Relaxed crystal structures

NaLiGe (R-3m), relaxed in r2SCAN+rVV10:
{"group": "R-3m", "cell": {"a": 4.591, "c": 20.842}, "sites": [["Na", "6c", 0, 0, 0.2078], ["Li", "6c", 0, 0, 0.3548], ["Ge", "6c", 0, 0, 0.0569]]}

Na2Li2MgB4 (P-3m1), relaxed in r2SCAN+rVV10:
{"group": "P-3m1", "cell": {"a": 3.087, "c": 15.892}, "sites": [["Mg", "1a", 0, 0, 0], ["B", "2d", "1/3", "2/3", 0.1109], ["B", "2d", "1/3", "2/3", 0.8891], ["Li", "2c", 0, 0, 0.2017], ["Na", "2d", "1/3", "2/3", 0.397]]}

Na2Y2Hg3 (I4/mmm), relaxed in r2SCAN+rVV10:
{"group": "I4/mmm", "cell": {"a": 3.708, "c": 26.542}, "sites": [["Hg", "2a", 0, 0, 0], ["Y", "4e", 0, 0, 0.4307], ["Hg", "4e", 0, 0, 0.1338], ["Na", "4e", 0, 0, 0.2983]]}

KNa2Y3Hg4 (P4/nmm), relaxed in r2SCAN+rVV10:
{"group": "P4/nmm", "origin": 1, "cell": {"a": 5.194, "c": 23.455}, "sites": [["Y", "2a", 0, 0, 0], ["Hg", "2c", 0, 0.5, 0.0789], ["Hg", "2c", 0, 0.5, 0.9212], ["Y", "4f", 0, 0, 0.1588], ["Hg", "2c", 0, 0.5, 0.2331], ["Hg", "2c", 0, 0.5, 0.7683], ["Na", "4f", 0, 0, 0.3119], ["K", "2c", 0, 0.5, 0.4478]]}

Na2Sc2Hg3 (I4/mmm), relaxed in r2SCAN+rVV10:
{"group": "I4/mmm", "cell": {"a": 3.511, "c": 27.4}, "sites": [["Hg", "2a", 0, 0, 0], ["Sc", "4e", 0, 0, 0.436], ["Hg", "4e", 0, 0, 0.1223], ["Na", "4e", 0, 0, 0.3056]]}

Na2Y2CuHg2 (I4/mmm), relaxed in r2SCAN+rVV10:
{"group": "I4/mmm", "cell": {"a": 3.563, "c": 27.384}, "sites": [["Cu", "2a", 0, 0, 0], ["Y", "4e", 0, 0, 0.4388], ["Hg", "4e", 0, 0, 0.1286], ["Na", "4e", 0, 0, 0.3018]]}

Na2Er2Hg3 (I4/mmm), relaxed in r2SCAN+rVV10:
{"group": "I4/mmm", "cell": {"a": 3.647, "c": 27.176}, "sites": [["Hg", "2a", 0, 0, 0], ["Er", "4e", 0, 0, 0.433], ["Hg", "4e", 0, 0, 0.1289], ["Na", "4e", 0, 0, 0.3018]]}

RbNa2Y3Hg6 (P4/nmm), relaxed in r2SCAN+rVV10:
{"group": "P4/nmm", "origin": 1, "cell": {"a": 5.224, "c": 22.619}, "sites": [["Y", "2c", 0, 0.5, 0.0017], ["Hg", "4f", 0, 0, 0.0796], ["Na", "2c", 0, 0.5, 0.1569], ["Y", "2c", 0, 0.5, 0.8414], ["Hg", "4f", 0, 0, 0.2343], ["Y", "2c", 0, 0.5, 0.3107], ["Na", "2c", 0, 0.5, 0.6862], ["Hg", "4f", 0, 0, 0.3847], ["Rb", "2c", 0, 0.5, 0.5036]]}

Na2Y2Cd3 (I4/mmm), relaxed in r2SCAN+rVV10:
{"group": "I4/mmm", "cell": {"a": 3.748, "c": 26.812}, "sites": [["Cd", "2a", 0, 0, 0], ["Y", "4e", 0, 0, 0.4315], ["Cd", "4e", 0, 0, 0.1345], ["Na", "4e", 0, 0, 0.2971]]}

NaCu2Ga3 (P4/nmm), relaxed in r2SCAN+rVV10:
{"group": "P4/nmm", "origin": 1, "cell": {"a": 3.816, "c": 15.213}, "sites": [["Ga", "2a", 0, 0, 0], ["Cu", "2c", 0, 0.5, 0.115], ["Cu", "2c", 0, 0.5, 0.8844], ["Ga", "4f", 0, 0, 0.2364], ["Na", "2c", 0, 0.5, 0.3986]]}

Cu2Ga3 (P4/mmm), relaxed in r2SCAN+rVV10:
{"group": "P4/mmm", "cell": {"a": 2.762, "c": 9.312}, "sites": [["Ga", "1a", 0, 0, 0], ["Cu", "2h", 0.5, 0.5, 0.1886], ["Ga", "2g", 0, 0, 0.3663]]}

Na2La2Hg3 (I4/mmm), relaxed in r2SCAN+rVV10:
{"group": "I4/mmm", "cell": {"a": 3.879, "c": 25.624}, "sites": [["Hg", "2a", 0, 0, 0], ["La", "4e", 0, 0, 0.4247], ["Hg", "4e", 0, 0, 0.1485], ["Na", "4e", 0, 0, 0.2875]]}

Na2Y2Hg3 (P4/mmm), relaxed in r2SCAN+rVV10:
{"group": "P4/mmm", "cell": {"a": 3.688, "c": 26.905}, "sites": [["Hg", "1a", 0, 0, 0], ["Y", "2h", 0.5, 0.5, 0.0686], ["Hg", "2g", 0, 0, 0.1364], ["Y", "2h", 0.5, 0.5, 0.2057], ["Hg", "2g", 0, 0, 0.2698], ["Na", "2h", 0.5, 0.5, 0.3383], ["Na", "2g", 0, 0, 0.4344], ["Hg", "1d", 0.5, 0.5, 0.5]]}

Na2Y2Hg3 (R-3m), relaxed in r2SCAN+rVV10:
{"group": "R-3m", "cell": {"a": 5.16, "c": 22.762}, "sites": [["Hg", "3a", 0, 0, 0], ["Na", "6c", 0, 0, 0.1359], ["Y", "6c", 0, 0, 0.2912], ["Hg", "6c", 0, 0, 0.4329]]}

Na2Y2Hg3 (P4mm), relaxed in r2SCAN+rVV10:
{"group": "P4mm", "cell": {"a": 3.677, "c": 27.388}, "sites": [["Hg", "1a", 0, 0, 0], ["Y", "1b", 0.5, 0.5, 0.0629], ["Hg", "1a", 0, 0, 0.1314], ["Y", "1b", 0.5, 0.5, 0.1983], ["Hg", "1a", 0, 0, 0.2658], ["Y", "1b", 0.5, 0.5, 0.3333], ["Hg", "1a", 0, 0, 0.4004], ["Y", "1b", 0.5, 0.5, 0.4686], ["Hg", "1a", 0, 0, 0.5321], ["Na", "1b", 0.5, 0.5, 0.5998], ["Hg", "1a", 0, 0, 0.6668], ["Na", "1b", 0.5, 0.5, 0.7335], ["Na", "1a", 0, 0, 0.8313], ["Na", "1b", 0.5, 0.5, 0.9318]]}
